Relaxed surfaces of Nb6Se2As (Pnnm)

Miller indices refer to the conventional cell with roughly a = 12.0 Å, b = 14.9 Å, c = 3.5 Å. A slab's termination, or an adsorbate's site, needn't be the most stable one. Unless it was free, the lattice is the bulk crystal's, which may come from another functional.

A (100) slab (4 As, 24 Nb and 8 Se atoms), relaxed in RPBE:
36
Lattice="3.5365 0 0 0 15.0643 0 0 0 26.9503" pbc="T T F"
As 1.768 14.051 7.464
Se 1.768 2.56 8.171
Nb 0 12.293 8.535
Nb 0 0.5 8.849
Se 1.768 10.295 9.045
Nb 0 8.165 9.286
Nb 1.768 6.095 9.451
Nb 0 3.732 9.836
Nb 1.768 13.622 10.176
Nb 1.768 1.662 10.871
Nb 0 11.167 11.167
Nb 1.768 8.703 11.381
Se 1.768 4.481 11.631
Nb 0 6.425 11.914
Nb 0 14.824 12.279
Se 1.768 12.727 12.586
Nb 0 3.029 12.933
As 0 8.768 13.331
As 1.768 1.236 13.619
Nb 1.768 10.561 14.017
Se 0 5.194 14.365
Nb 1.768 7.292 14.671
Nb 1.768 13.957 15.037
Se 0 12.013 15.32
Nb 0 1.17 15.57
Nb 1.768 3.635 15.783
Nb 0 9.195 16.079
Nb 0 6.09 16.775
Nb 1.768 11.265 17.114
Nb 0 13.627 17.499
Nb 1.768 0.633 17.664
Se 0 2.762 17.906
Nb 1.768 8.032 18.101
Nb 1.768 4.761 18.415
Se 0 10.092 18.779
As 0 6.519 19.486

A (100) slab with C added as an adsorbate (8 As, 1 C, 48 Nb and 16 Se atoms), relaxed in RPBE with the first 54 atoms held:
73
Lattice="7.073 0 0 0 15.0643 0 0 0 26.9503" pbc="T T F"
As 1.768 14.051 6.214
As 5.305 14.051 6.214
Se 1.768 2.56 6.921
Se 5.305 2.56 6.921
Nb 0 12.293 7.285
Nb 3.536 12.293 7.285
Nb 0 0.5 7.599
Nb 3.536 0.5 7.599
Se 1.768 10.295 7.795
Se 5.305 10.295 7.795
Nb 0 8.165 8.036
Nb 3.536 8.165 8.036
Nb 1.768 6.095 8.201
Nb 5.305 6.095 8.201
Nb 0 3.732 8.586
Nb 3.536 3.732 8.586
Nb 1.768 13.622 8.926
Nb 5.305 13.622 8.926
Nb 1.768 1.662 9.621
Nb 5.305 1.662 9.621
Nb 0 11.167 9.917
Nb 3.536 11.167 9.917
Nb 1.768 8.703 10.131
Nb 5.305 8.703 10.131
Se 1.768 4.481 10.381
Se 5.305 4.481 10.381
Nb 0 6.425 10.664
Nb 3.536 6.425 10.664
Nb 0 14.824 11.029
Nb 3.536 14.824 11.029
Se 1.768 12.727 11.336
Se 5.305 12.727 11.336
Nb 0 3.029 11.683
Nb 3.536 3.029 11.683
As 0 8.768 12.081
As 3.536 8.768 12.081
As 1.768 1.236 12.369
As 5.305 1.236 12.369
Nb 1.768 10.561 12.767
Nb 5.305 10.561 12.767
Se 0 5.194 13.115
Se 3.536 5.194 13.115
Nb 1.768 7.292 13.421
Nb 5.305 7.292 13.421
Nb 1.768 13.957 13.787
Nb 5.305 13.957 13.787
Se 0 12.013 14.07
Se 3.536 12.013 14.07
Nb 0 1.17 14.32
Nb 3.536 1.17 14.32
Nb 1.768 3.635 14.533
Nb 5.305 3.635 14.533
Nb 0 9.195 14.829
Nb 3.536 9.195 14.829
Nb 0.008 6.082 15.528
Nb 3.529 6.082 15.528
Nb 1.768 11.177 15.852
Nb 5.305 11.413 15.942
Nb 0.295 13.66 16.233
Nb 3.242 13.66 16.234
Nb 5.305 0.652 16.455
Nb 1.768 0.902 16.505
C 5.305 13.596 16.504
Se 3.6 2.791 16.649
Se 7.009 2.792 16.649
Nb 1.769 8.002 16.848
Nb 5.304 8.041 16.836
Nb 1.768 4.715 17.166
Nb 5.305 4.794 17.196
Se 3.546 10.076 17.525
Se 7.063 10.074 17.524
As 0.012 6.52 18.241
As 3.525 6.519 18.242

A (100) slab with O added as an adsorbate (8 As, 48 Nb, 1 O and 16 Se atoms), relaxed in RPBE with the first 54 atoms held:
73
Lattice="7.073 0 0 0 15.0643 0 0 0 26.9503" pbc="T T F"
As 1.768 14.051 6.214
As 5.305 14.051 6.214
Se 1.768 2.56 6.921
Se 5.305 2.56 6.921
Nb 0 12.293 7.285
Nb 3.536 12.293 7.285
Nb 0 0.5 7.599
Nb 3.536 0.5 7.599
Se 1.768 10.295 7.795
Se 5.305 10.295 7.795
Nb 0 8.165 8.036
Nb 3.536 8.165 8.036
Nb 1.768 6.095 8.201
Nb 5.305 6.095 8.201
Nb 0 3.732 8.586
Nb 3.536 3.732 8.586
Nb 1.768 13.622 8.926
Nb 5.305 13.622 8.926
Nb 1.768 1.662 9.621
Nb 5.305 1.662 9.621
Nb 0 11.167 9.917
Nb 3.536 11.167 9.917
Nb 1.768 8.703 10.131
Nb 5.305 8.703 10.131
Se 1.768 4.481 10.381
Se 5.305 4.481 10.381
Nb 0 6.425 10.664
Nb 3.536 6.425 10.664
Nb 0 14.824 11.029
Nb 3.536 14.824 11.029
Se 1.768 12.727 11.336
Se 5.305 12.727 11.336
Nb 0 3.029 11.683
Nb 3.536 3.029 11.683
As 0 8.768 12.081
As 3.536 8.768 12.081
As 1.768 1.236 12.369
As 5.305 1.236 12.369
Nb 1.768 10.561 12.767
Nb 5.305 10.561 12.767
Se 0 5.194 13.115
Se 3.536 5.194 13.115
Nb 1.768 7.292 13.421
Nb 5.305 7.292 13.421
Nb 1.768 13.957 13.787
Nb 5.305 13.957 13.787
Se 0 12.013 14.07
Se 3.536 12.013 14.07
Nb 0 1.17 14.32
Nb 3.536 1.17 14.32
Nb 1.768 3.635 14.533
Nb 5.305 3.635 14.533
Nb 0 9.195 14.829
Nb 3.536 9.195 14.829
Nb 0.004 6.086 15.528
Nb 3.533 6.086 15.528
Nb 1.768 11.171 15.837
Nb 5.305 11.256 15.876
Nb 0.078 13.609 16.277
Nb 3.459 13.609 16.276
Nb 5.305 0.605 16.359
Nb 1.768 0.799 16.46
Se 3.565 2.769 16.649
Se 7.045 2.769 16.649
Nb 1.768 7.996 16.854
Nb 5.305 8.019 16.866
Nb 1.768 4.729 17.162
Nb 5.305 4.775 17.172
O 1.768 14.025 17.447
Se 0 10.051 17.536
Se 3.537 10.051 17.536
As 0.007 6.5 18.247
As 3.529 6.5 18.247

A (100) slab with O added as an adsorbate (8 As, 48 Nb, 1 O and 16 Se atoms), relaxed in RPBE with the first 54 atoms held:
73
Lattice="7.073 0 0 0 15.0643 0 0 0 26.9503" pbc="T T F"
As 1.768 14.051 6.214
As 5.305 14.051 6.214
Se 1.768 2.56 6.921
Se 5.305 2.56 6.921
Nb 0 12.293 7.285
Nb 3.536 12.293 7.285
Nb 0 0.5 7.599
Nb 3.536 0.5 7.599
Se 1.768 10.295 7.795
Se 5.305 10.295 7.795
Nb 0 8.165 8.036
Nb 3.536 8.165 8.036
Nb 1.768 6.095 8.201
Nb 5.305 6.095 8.201
Nb 0 3.732 8.586
Nb 3.536 3.732 8.586
Nb 1.768 13.622 8.926
Nb 5.305 13.622 8.926
Nb 1.768 1.662 9.621
Nb 5.305 1.662 9.621
Nb 0 11.167 9.917
Nb 3.536 11.167 9.917
Nb 1.768 8.703 10.131
Nb 5.305 8.703 10.131
Se 1.768 4.481 10.381
Se 5.305 4.481 10.381
Nb 0 6.425 10.664
Nb 3.536 6.425 10.664
Nb 0 14.824 11.029
Nb 3.536 14.824 11.029
Se 1.768 12.727 11.336
Se 5.305 12.727 11.336
Nb 0 3.029 11.683
Nb 3.536 3.029 11.683
As 0 8.768 12.081
As 3.536 8.768 12.081
As 1.768 1.236 12.369
As 5.305 1.236 12.369
Nb 1.768 10.561 12.767
Nb 5.305 10.561 12.767
Se 0 5.194 13.115
Se 3.536 5.194 13.115
Nb 1.768 7.292 13.421
Nb 5.305 7.292 13.421
Nb 1.768 13.957 13.787
Nb 5.305 13.957 13.787
Se 0 12.013 14.07
Se 3.536 12.013 14.07
Nb 0 1.17 14.32
Nb 3.536 1.17 14.32
Nb 1.768 3.635 14.533
Nb 5.305 3.635 14.533
Nb 0 9.195 14.829
Nb 3.536 9.195 14.829
Nb 0 6.073 15.539
Nb 3.536 6.101 15.53
Nb 1.763 11.26 15.866
Nb 5.31 11.26 15.866
Nb 0 13.573 16.217
Nb 3.536 13.701 16.21
Nb 1.703 0.664 16.603
Nb 5.369 0.664 16.603
Se 0 2.944 16.552
Se 3.536 2.679 16.678
Nb 1.76 8.035 16.85
Nb 5.314 8.035 16.85
Nb 1.856 4.785 17.183
Nb 5.217 4.785 17.183
Se 0 10.069 17.535
Se 3.536 10.099 17.527
O 0 15.03 17.627
As 0 6.488 18.236
As 3.537 6.582 18.264

A (010) slab (4 As, 24 Nb and 8 Se atoms), relaxed in RPBE:
36
Lattice="3.5365 0 0 0 11.9866 0 0 0 29.5344" pbc="T T F"
Nb 1.768 4.644 7.726
Se 0 6.745 7.759
Nb 0 2.39 8.102
Se 1.768 9.978 8.632
Nb 1.768 0.464 9.392
Nb 1.768 7.55 9.805
As 1.768 3.092 9.891
Nb 0 5.023 9.88
Nb 0 10.209 10.668
Nb 0 1.673 11.28
Nb 0 7.035 12.1
Nb 1.768 4.579 12.16
As 1.768 8.933 12.18
Nb 1.768 11.638 12.644
Se 1.768 2.214 13.357
Nb 0 9.684 13.961
Se 0 5.066 14.088
Nb 1.768 6.982 14.562
Nb 0 0.989 14.973
Se 1.768 11.059 15.446
Nb 1.768 3.691 15.574
Se 0 8.208 16.177
Nb 0 5.645 16.89
Nb 1.768 1.042 17.434
As 0 2.939 17.354
Nb 0 10.572 17.374
Nb 1.768 7.666 18.254
Nb 1.768 4.216 18.867
As 0 9.085 19.644
Nb 0 1.557 19.729
Nb 1.768 11.016 19.655
Nb 0 6.457 20.142
Se 0 3.985 20.902
Nb 1.768 8.383 21.433
Se 1.768 0.752 21.775
Nb 0 10.637 21.808

A (010) slab with C added as an adsorbate (8 As, 1 C, 48 Nb and 16 Se atoms), relaxed in RPBE with the first 54 atoms held:
73
Lattice="7.073 0 0 0 11.9866 0 0 0 29.5344" pbc="T T F"
Nb 1.768 4.644 6.476
Nb 5.305 4.644 6.476
Se 0 6.745 6.509
Se 3.536 6.745 6.509
Nb 0 2.39 6.852
Nb 3.536 2.39 6.852
Se 1.768 9.978 7.382
Se 5.305 9.978 7.382
Nb 1.768 0.464 8.142
Nb 5.305 0.464 8.142
As 1.768 3.092 8.641
As 5.305 3.092 8.641
Nb 0 5.023 8.63
Nb 3.536 5.023 8.63
Nb 1.768 7.55 8.555
Nb 5.305 7.55 8.555
Nb 0 10.209 9.418
Nb 3.536 10.209 9.418
Nb 0 1.673 10.03
Nb 3.536 1.673 10.03
Nb 1.768 4.579 10.91
Nb 5.305 4.579 10.91
Nb 0 7.035 10.85
Nb 3.536 7.035 10.85
As 1.768 8.933 10.93
As 5.305 8.933 10.93
Nb 1.768 11.638 11.394
Nb 5.305 11.638 11.394
Se 1.768 2.214 12.107
Se 5.305 2.214 12.107
Nb 0 9.684 12.711
Nb 3.536 9.684 12.711
Se 0 5.066 12.838
Se 3.536 5.066 12.838
Nb 1.768 6.982 13.312
Nb 5.305 6.982 13.312
Nb 0 0.989 13.723
Nb 3.536 0.989 13.723
Se 1.768 11.059 14.196
Se 5.305 11.059 14.196
Nb 1.768 3.691 14.324
Nb 5.305 3.691 14.324
Se 0 8.208 14.927
Se 3.536 8.208 14.927
Nb 0 5.645 15.64
Nb 3.536 5.645 15.64
As 0 2.939 16.104
As 3.536 2.939 16.104
Nb 0 10.572 16.124
Nb 3.536 10.572 16.124
Nb 1.768 1.042 16.184
Nb 5.305 1.042 16.184
Nb 1.768 7.666 17.004
Nb 5.305 7.666 17.004
Nb 1.778 4.219 17.604
Nb 5.295 4.219 17.604
As 0 9.118 18.375
Nb 1.796 11.019 18.444
Nb 5.277 11.019 18.444
Nb 0 1.582 18.478
Nb 3.536 1.581 18.454
As 3.536 9.056 18.457
Nb 0 6.468 18.825
Nb 3.536 6.404 18.85
Se 0 4.008 19.633
Se 3.536 3.97 19.649
Nb 1.686 8.391 20.268
Nb 5.387 8.391 20.268
Se 1.799 0.869 20.515
Se 5.274 0.869 20.515
Nb 3.536 10.738 20.532
Nb 0 10.863 20.658
C 0 8.964 21.369

A (010) slab with C added as an adsorbate (8 As, 1 C, 48 Nb and 16 Se atoms), relaxed in RPBE with the first 54 atoms held:
73
Lattice="7.073 0 0 0 11.9866 0 0 0 29.5344" pbc="T T F"
Nb 1.768 4.644 6.476
Nb 5.305 4.644 6.476
Se 0 6.745 6.509
Se 3.536 6.745 6.509
Nb 0 2.39 6.852
Nb 3.536 2.39 6.852
Se 1.768 9.978 7.382
Se 5.305 9.978 7.382
Nb 1.768 0.464 8.142
Nb 5.305 0.464 8.142
As 1.768 3.092 8.641
As 5.305 3.092 8.641
Nb 0 5.023 8.63
Nb 3.536 5.023 8.63
Nb 1.768 7.55 8.555
Nb 5.305 7.55 8.555
Nb 0 10.209 9.418
Nb 3.536 10.209 9.418
Nb 0 1.673 10.03
Nb 3.536 1.673 10.03
Nb 1.768 4.579 10.91
Nb 5.305 4.579 10.91
Nb 0 7.035 10.85
Nb 3.536 7.035 10.85
As 1.768 8.933 10.93
As 5.305 8.933 10.93
Nb 1.768 11.638 11.394
Nb 5.305 11.638 11.394
Se 1.768 2.214 12.107
Se 5.305 2.214 12.107
Nb 0 9.684 12.711
Nb 3.536 9.684 12.711
Se 0 5.066 12.838
Se 3.536 5.066 12.838
Nb 1.768 6.982 13.312
Nb 5.305 6.982 13.312
Nb 0 0.989 13.723
Nb 3.536 0.989 13.723
Se 1.768 11.059 14.196
Se 5.305 11.059 14.196
Nb 1.768 3.691 14.324
Nb 5.305 3.691 14.324
Se 0 8.208 14.927
Se 3.536 8.208 14.927
Nb 0 5.645 15.64
Nb 3.536 5.645 15.64
As 0 2.939 16.104
As 3.536 2.939 16.104
Nb 0 10.572 16.124
Nb 3.536 10.572 16.124
Nb 1.768 1.042 16.184
Nb 5.305 1.042 16.184
Nb 1.768 7.666 17.004
Nb 5.305 7.666 17.004
Nb 1.768 4.238 17.606
Nb 5.305 4.222 17.608
As 0.011 9.087 18.444
As 3.526 9.087 18.444
Nb 1.768 11.037 18.4
Nb 5.305 11.019 18.37
Nb 3.542 1.537 18.481
Nb 7.067 1.537 18.481
Nb 3.612 6.42 18.858
Nb 6.997 6.42 18.858
Se 0 3.967 19.637
Se 3.537 3.967 19.637
Nb 1.768 8.27 20.217
Nb 5.305 8.358 20.168
Se 1.768 0.924 20.422
Se 5.305 0.722 20.516
Nb 0.165 10.657 20.683
Nb 3.371 10.657 20.683
C 1.768 9.784 21.615

A (010) slab with O added as an adsorbate (8 As, 48 Nb, 1 O and 16 Se atoms), relaxed in RPBE with the first 54 atoms held:
73
Lattice="7.073 0 0 0 11.9866 0 0 0 29.5344" pbc="T T F"
Nb 1.768 4.644 6.476
Nb 5.305 4.644 6.476
Se 0 6.745 6.509
Se 3.536 6.745 6.509
Nb 0 2.39 6.852
Nb 3.536 2.39 6.852
Se 1.768 9.978 7.382
Se 5.305 9.978 7.382
Nb 1.768 0.464 8.142
Nb 5.305 0.464 8.142
As 1.768 3.092 8.641
As 5.305 3.092 8.641
Nb 0 5.023 8.63
Nb 3.536 5.023 8.63
Nb 1.768 7.55 8.555
Nb 5.305 7.55 8.555
Nb 0 10.209 9.418
Nb 3.536 10.209 9.418
Nb 0 1.673 10.03
Nb 3.536 1.673 10.03
Nb 1.768 4.579 10.91
Nb 5.305 4.579 10.91
Nb 0 7.035 10.85
Nb 3.536 7.035 10.85
As 1.768 8.933 10.93
As 5.305 8.933 10.93
Nb 1.768 11.638 11.394
Nb 5.305 11.638 11.394
Se 1.768 2.214 12.107
Se 5.305 2.214 12.107
Nb 0 9.684 12.711
Nb 3.536 9.684 12.711
Se 0 5.066 12.838
Se 3.536 5.066 12.838
Nb 1.768 6.982 13.312
Nb 5.305 6.982 13.312
Nb 0 0.989 13.723
Nb 3.536 0.989 13.723
Se 1.768 11.059 14.196
Se 5.305 11.059 14.196
Nb 1.768 3.691 14.324
Nb 5.305 3.691 14.324
Se 0 8.208 14.927
Se 3.536 8.208 14.927
Nb 0 5.645 15.64
Nb 3.536 5.645 15.64
As 0 2.939 16.104
As 3.536 2.939 16.104
Nb 0 10.572 16.124
Nb 3.536 10.572 16.124
Nb 1.768 1.042 16.184
Nb 5.305 1.042 16.184
Nb 1.768 7.666 17.004
Nb 5.305 7.666 17.004
Nb 1.768 4.23 17.61
Nb 5.305 4.225 17.61
Nb 1.768 11.025 18.346
As 3.551 9.104 18.408
As 7.058 9.104 18.408
Nb 5.305 11.075 18.431
Nb 3.547 1.551 18.492
Nb 7.062 1.551 18.492
Nb 0.023 6.441 18.886
Nb 3.514 6.441 18.886
Se 0.007 3.982 19.645
Se 3.53 3.982 19.645
Nb 5.305 8.333 20.159
Nb 1.768 8.415 20.152
Se 1.768 0.637 20.545
Se 5.305 0.946 20.478
Nb 3.673 10.642 20.657
Nb 6.937 10.642 20.657
O 5.305 9.848 21.644

A (010) slab with O added as an adsorbate (8 As, 48 Nb, 1 O and 16 Se atoms), relaxed in RPBE with the first 54 atoms held:
73
Lattice="7.073 0 0 0 11.9866 0 0 0 29.5344" pbc="T T F"
Nb 1.768 4.644 6.476
Nb 5.305 4.644 6.476
Se 0 6.745 6.509
Se 3.536 6.745 6.509
Nb 0 2.39 6.852
Nb 3.536 2.39 6.852
Se 1.768 9.978 7.382
Se 5.305 9.978 7.382
Nb 1.768 0.464 8.142
Nb 5.305 0.464 8.142
As 1.768 3.092 8.641
As 5.305 3.092 8.641
Nb 0 5.023 8.63
Nb 3.536 5.023 8.63
Nb 1.768 7.55 8.555
Nb 5.305 7.55 8.555
Nb 0 10.209 9.418
Nb 3.536 10.209 9.418
Nb 0 1.673 10.03
Nb 3.536 1.673 10.03
Nb 1.768 4.579 10.91
Nb 5.305 4.579 10.91
Nb 0 7.035 10.85
Nb 3.536 7.035 10.85
As 1.768 8.933 10.93
As 5.305 8.933 10.93
Nb 1.768 11.638 11.394
Nb 5.305 11.638 11.394
Se 1.768 2.214 12.107
Se 5.305 2.214 12.107
Nb 0 9.684 12.711
Nb 3.536 9.684 12.711
Se 0 5.066 12.838
Se 3.536 5.066 12.838
Nb 1.768 6.982 13.312
Nb 5.305 6.982 13.312
Nb 0 0.989 13.723
Nb 3.536 0.989 13.723
Se 1.768 11.059 14.196
Se 5.305 11.059 14.196
Nb 1.768 3.691 14.324
Nb 5.305 3.691 14.324
Se 0 8.208 14.927
Se 3.536 8.208 14.927
Nb 0 5.645 15.64
Nb 3.536 5.645 15.64
As 0 2.939 16.104
As 3.536 2.939 16.104
Nb 0 10.572 16.124
Nb 3.536 10.572 16.124
Nb 1.768 1.042 16.184
Nb 5.305 1.042 16.184
Nb 1.768 7.666 17.004
Nb 5.305 7.666 17.004
Nb 1.78 4.219 17.613
Nb 5.293 4.219 17.613
As 0 9.113 18.369
Nb 1.796 11.021 18.419
Nb 5.277 11.021 18.419
Nb 0 1.543 18.472
Nb 3.536 1.535 18.47
As 3.536 9.037 18.465
Nb 0 6.43 18.803
Nb 3.537 6.394 18.875
Se 0 3.982 19.632
Se 3.536 3.945 19.658
Nb 1.675 8.397 20.276
Nb 5.398 8.397 20.276
Se 1.755 0.777 20.531
Se 5.318 0.777 20.531
Nb 3.536 10.682 20.539
Nb 0 10.684 20.591
O 0 8.707 21.498
